Relaxed crystal structures

Y2SeS2 (C2/c), relaxed in r2SCAN+rVV10:
{"group": "C2/c", "cell": {"a": 12.08, "b": 6.967, "c": 7.546, "beta": 124.33}, "sites": [["Y", "8f", 0.1041, 0.7582, 0.0503], ["Se", "4e", 0, 0.5596, 0.25], ["S", "8f", 0.1496, 0.0979, 0.2534]]}

Y2SeS2 (Ibca), relaxed in r2SCAN+rVV10:
{"group": "Ibca", "cell": {"a": 12.762, "b": 12.842, "c": 12.911}, "sites": [["Y", "8b", 0.25, 0.25, 0.25], ["Y", "8c", 0.9566, 0, 0.25], ["Y", "8d", 0.25, 0.9585, 0], ["Y", "8e", 0, 0.25, 0.9395], ["Se", "16f", 0.3979, 0.1619, 0.3868], ["S", "16f", 0.3803, 0.3946, 0.1612], ["S", "16f", 0.1602, 0.3832, 0.3889]]}

Lu2SeS2 (C2/c), relaxed in r2SCAN+rVV10:
{"group": "C2/c", "cell": {"a": 11.772, "b": 6.779, "c": 7.393, "beta": 123.99}, "sites": [["Lu", "8f", 0.1025, 0.7583, 0.0448], ["Se", "4e", 0, 0.5633, 0.25], ["S", "8f", 0.1514, 0.0967, 0.2528]]}

Ho2SeS2 (C2/c), relaxed in r2SCAN+rVV10:
{"group": "C2/c", "cell": {"a": 11.982, "b": 6.903, "c": 7.498, "beta": 124.25}, "sites": [["Ho", "8f", 0.1037, 0.758, 0.049], ["Se", "4e", 0, 0.5608, 0.25], ["S", "8f", 0.15, 0.0974, 0.2535]]}

Lu2SeS2 (P3121), relaxed in r2SCAN+rVV10:
{"group": "P3_121", "cell": {"a": 6.784, "c": 18.408}, "sites": [["Lu", "6c", 0.3411, -0.0031, 0.4315], ["Lu", "6c", 0.3316, -0.0218, 0.9314], ["Se", "3a", 0.6554, 0, "1/3"], ["Se", "3b", 0.0253, 0, "5/6"], ["S", "6c", 0.3376, 0.3008, 0.3329], ["S", "6c", 0.3416, 0.6986, 0.8307]]}

Lu2SeS2 (Pbcn), relaxed in r2SCAN+rVV10:
{"group": "Pbcn", "cell": {"a": 9.635, "b": 6.801, "c": 7.166}, "sites": [["Lu", "8d", 0.1148, 0.2577, 0.0486], ["S", "8d", 0.1512, 0.3913, 0.401], ["Se", "4c", 0, 0.9399, 0.25]]}

Lu2S3 (R-3c), relaxed in r2SCAN+rVV10:
{"group": "R-3c", "cell": {"a": 6.692, "c": 18.119}, "sites": [["Lu", "12c", 0, 0, 0.1511], ["S", "18e", 0.3048, 0, 0.25]]}

Lu2S3 (Pbcn), relaxed in r2SCAN+rVV10:
{"group": "Pbcn", "cell": {"a": 9.679, "b": 6.699, "c": 6.967}, "sites": [["Lu", "8d", 0.1089, 0.2485, 0.0405], ["S", "8d", 0.1529, 0.3909, 0.3998], ["S", "4c", 0, 0.9483, 0.25]]}

Lu2SeS2 (Fddd), relaxed in r2SCAN+rVV10:
{"group": "Fddd", "origin": 2, "cell": {"a": 11.146, "b": 7.675, "c": 23.03}, "sites": [["Lu", "16g", 0.125, 0.125, 0.0391], ["Lu", "16g", 0.125, 0.125, 0.3789], ["Se", "16f", 0.125, 0.3818, 0.125], ["S", "32h", 0.1137, 0.3845, 0.4552]]}

Lu2S3 (Fddd), relaxed in r2SCAN+rVV10:
{"group": "Fddd", "origin": 2, "cell": {"a": 10.754, "b": 7.682, "c": 22.872}, "sites": [["Lu", "16g", 0.125, 0.125, 0.0405], ["Lu", "16g", 0.125, 0.125, 0.3787], ["S", "16f", 0.125, 0.3646, 0.125], ["S", "32h", 0.1211, 0.3845, 0.4557]]}
